Relaxed crystal structures

K2NaCuF6 (Fm-3m), relaxed in r2SCAN:
{"group": "Fm-3m", "cell": {"a": 8.187}, "sites": [["K", "8c", 0.25, 0.25, 0.25], ["Na", "4a", 0, 0, 0], ["Cu", "4b", 0.5, 0.5, 0.5], ["F", "24e", 0.2695, 0, 0]]}

K2CuF4 (Cmce), relaxed in r2SCAN:
{"group": "Cmce", "cell": {"a": 12.695, "b": 5.835, "c": 5.835}, "sites": [["Cu", "4a", 0, 0, 0], ["K", "8d", 0.3584, 0, 0], ["F", "8d", 0.1531, 0, 0], ["F", "8f", 0, 0.2304, 0.2304]]}

K2CuF6 (I4/mmm), relaxed in r2SCAN:
{"group": "I4/mmm", "cell": {"a": 5.578, "c": 8.445}, "sites": [["Cu", "2a", 0, 0, 0], ["K", "4d", 0, 0.5, 0.25], ["F", "4e", 0, 0, 0.2258], ["F", "8h", 0.2254, 0.2254, 0]]}

KCuF4 (I4/mcm), relaxed in r2SCAN:
{"group": "I4/mcm", "cell": {"a": 5.727, "c": 11.187}, "sites": [["K", "4a", 0, 0, 0.25], ["Cu", "4d", 0, 0.5, 0], ["F", "16l", 0.1542, 0.6542, 0.1097]]}

KCuF5 (P21), relaxed in r2SCAN:
{"group": "P2_1", "cell": {"a": 7.906, "b": 4.928, "c": 5.589, "beta": 119.06}, "sites": [["K", "2a", 0.3222, 0.5, 0.6218], ["Cu", "2a", 0.1698, 0.1095, 0.0157], ["F", "2a", 0.0102, 0.2806, 0.1161], ["F", "2a", 0.3236, 0.9423, -0.0841], ["F", "2a", 0.3368, 0.4079, 0.1285], ["F", "2a", 0.3055, 0.9793, 0.3494], ["F", "2a", 0.0365, 1.2377, 0.6833]]}

NaCuF5 (P21), relaxed in r2SCAN:
{"group": "P2_1", "cell": {"a": 7.814, "b": 4.812, "c": 5.162, "beta": 120.33}, "sites": [["Na", "2a", 0.2911, 0.6, 0.6521], ["Cu", "2a", 0.1842, 0.1391, 0.0505], ["F", "2a", -0.0243, 0.3368, 0.1042], ["F", "2a", 0.3825, 0.9608, 1.0117], ["F", "2a", 0.3321, 0.4393, 0.1929], ["F", "2a", 0.2824, 1.0192, 0.4183], ["F", "2a", 0.0774, 0.2745, 0.6851]]}

KCuF5 (P4/nmm), relaxed in r2SCAN:
{"group": "P4/nmm", "origin": 1, "cell": {"a": 6.351, "c": 6.019}, "sites": [["K", "2a", 0, 0, 0], ["Cu", "2c", 0, 0.5, 0.2457], ["F", "2c", 0, 0.5, 0.9351], ["F", "8j", 0.1944, 0.6944, 0.261]]}

CuF4 (Fdd2), relaxed in r2SCAN:
{"group": "Fdd2", "cell": {"a": 8.926, "b": 9.164, "c": 5.472}, "sites": [["Cu", "8a", 0, 0, 0], ["F", "16b", 0.1015, 0.0917, 0.2499], ["F", "16b", 0.1023, 0.0902, 0.7797]]}

KCuF5 (P-1), relaxed in r2SCAN:
{"group": "P-1", "cell": {"a": 5.042, "b": 5.531, "c": 7.637, "alpha": 100.25, "beta": 66.91, "gamma": 91.18}, "sites": [["K", "2i", 0.6876, 0.2939, 0.6841], ["Cu", "2i", -0.0053, 0.1745, 0.1756], ["F", "2i", 0.2102, 0.9022, 0.0135], ["F", "2i", 0.2035, 0.2052, 0.3329], ["F", "2i", 0.7709, 0.4348, 0.3237], ["F", "2i", 0.2269, 0.3651, 0.0305], ["F", "2i", 0.7634, 0.9852, 0.3243]]}
